Relaxed structures from a DFT study of AlH adsorbed on Rh(111)

They can include metastable forms and reference structures, such as a clean host or a free molecule. Learned potentials proposed many of the starting structures, and made any amorphous part.

A slab (AlHRh64), relaxed in rev-vdW-DF2 with the first 32 atoms held:
66
Lattice="10.7803 0 0 -5.3901 9.336 0 0 0 22.5" pbc="T T F"
Rh 0 1.556 6
Rh 2.695 1.556 6
Rh 5.39 1.556 6
Rh 8.085 1.556 6
Rh -1.347 3.89 6
Rh 1.347 3.89 6
Rh 4.043 3.89 6
Rh 6.738 3.89 6
Rh -2.695 6.224 6
Rh 0 6.224 6
Rh 2.695 6.224 6
Rh 5.39 6.224 6
Rh -4.043 8.558 6
Rh -1.348 8.558 6
Rh 1.348 8.558 6
Rh 4.043 8.558 6
Rh 1.347 0.778 8.2
Rh 4.043 0.778 8.2
Rh 6.738 0.778 8.2
Rh 9.433 0.778 8.2
Rh 0 3.112 8.2
Rh 2.695 3.112 8.2
Rh 5.39 3.112 8.2
Rh 8.085 3.112 8.2
Rh -1.347 5.446 8.2
Rh 1.347 5.446 8.2
Rh 4.043 5.446 8.2
Rh 6.738 5.446 8.2
Rh -2.695 7.78 8.2
Rh 0 7.78 8.2
Rh 2.695 7.78 8.2
Rh 5.39 7.78 8.2
Rh 2.687 0.008 10.362
Rh 5.385 0.003 10.371
Rh 8.084 0.008 10.363
Rh 10.774 0.004 10.389
Rh 1.345 2.331 10.365
Rh 4.034 2.335 10.373
Rh 6.735 2.335 10.374
Rh 9.425 2.331 10.363
Rh -0.005 4.669 10.366
Rh 2.689 4.671 10.37
Rh 5.385 4.675 10.373
Rh 8.08 4.671 10.371
Rh -1.355 7.006 10.367
Rh 1.344 7.006 10.366
Rh 4.044 7.006 10.365
Rh 6.726 7.005 10.362
Rh 2.692 1.564 12.541
Rh 5.379 1.559 12.536
Rh 8.068 1.566 12.539
Rh -1.355 3.897 12.535
Rh 1.339 3.898 12.536
Rh 4.036 3.894 12.534
Rh 6.729 3.898 12.536
Rh -2.704 6.226 12.536
Rh -0.008 6.229 12.528
Rh 2.684 6.227 12.536
Rh 5.382 6.223 12.541
Rh -1.353 8.565 12.536
Rh 1.337 8.561 12.535
Rh -0.011 1.613 12.568
Rh -4.002 8.535 12.565
Rh 3.988 8.539 12.568
Al 0.001 -0.001 14.441
H -0.001 0.001 16.031

A slab (AlHRh64), relaxed in rev-vdW-DF2 with the first 32 atoms held:
66
Lattice="10.7803 0 0 -5.3901 9.336 0 0 0 22.5" pbc="T T F"
Rh 0 1.556 6
Rh 2.695 1.556 6
Rh 5.39 1.556 6
Rh 8.085 1.556 6
Rh -1.347 3.89 6
Rh 1.347 3.89 6
Rh 4.043 3.89 6
Rh 6.738 3.89 6
Rh -2.695 6.224 6
Rh 0 6.224 6
Rh 2.695 6.224 6
Rh 5.39 6.224 6
Rh -4.043 8.558 6
Rh -1.348 8.558 6
Rh 1.348 8.558 6
Rh 4.043 8.558 6
Rh 1.347 0.778 8.2
Rh 4.043 0.778 8.2
Rh 6.738 0.778 8.2
Rh 9.433 0.778 8.2
Rh 0 3.112 8.2
Rh 2.695 3.112 8.2
Rh 5.39 3.112 8.2
Rh 8.085 3.112 8.2
Rh -1.347 5.446 8.2
Rh 1.347 5.446 8.2
Rh 4.043 5.446 8.2
Rh 6.738 5.446 8.2
Rh -2.695 7.78 8.2
Rh 0 7.78 8.2
Rh 2.695 7.78 8.2
Rh 5.39 7.78 8.2
Rh 2.685 0.004 10.371
Rh 5.391 0.003 10.37
Rh 8.086 0.006 10.379
Rh 10.77 0.006 10.376
Rh 1.348 2.341 10.351
Rh 4.037 2.337 10.372
Rh 6.726 2.341 10.351
Rh 9.428 2.331 10.379
Rh -0.008 4.667 10.371
Rh 2.69 4.671 10.372
Rh 5.386 4.671 10.372
Rh 8.083 4.667 10.37
Rh -1.354 7.006 10.365
Rh 1.345 7.009 10.371
Rh 4.037 6.998 10.351
Rh 6.729 7.009 10.371
Rh 2.686 1.561 12.533
Rh 5.381 1.56 12.532
Rh 1.341 3.894 12.532
Rh 4.034 3.895 12.535
Rh 6.729 3.896 12.532
Rh -2.702 6.228 12.531
Rh -0.01 6.23 12.532
Rh 2.688 6.228 12.532
Rh 5.381 6.23 12.533
Rh -1.355 8.562 12.531
Rh 0.022 1.575 12.568
Rh 8.044 1.58 12.57
Rh -1.357 3.903 12.551
Rh 4.037 8.53 12.568
Rh -4.046 8.56 12.55
Rh 1.332 8.56 12.551
Al 9.418 0.786 14.466
H 9.415 0.786 16.056
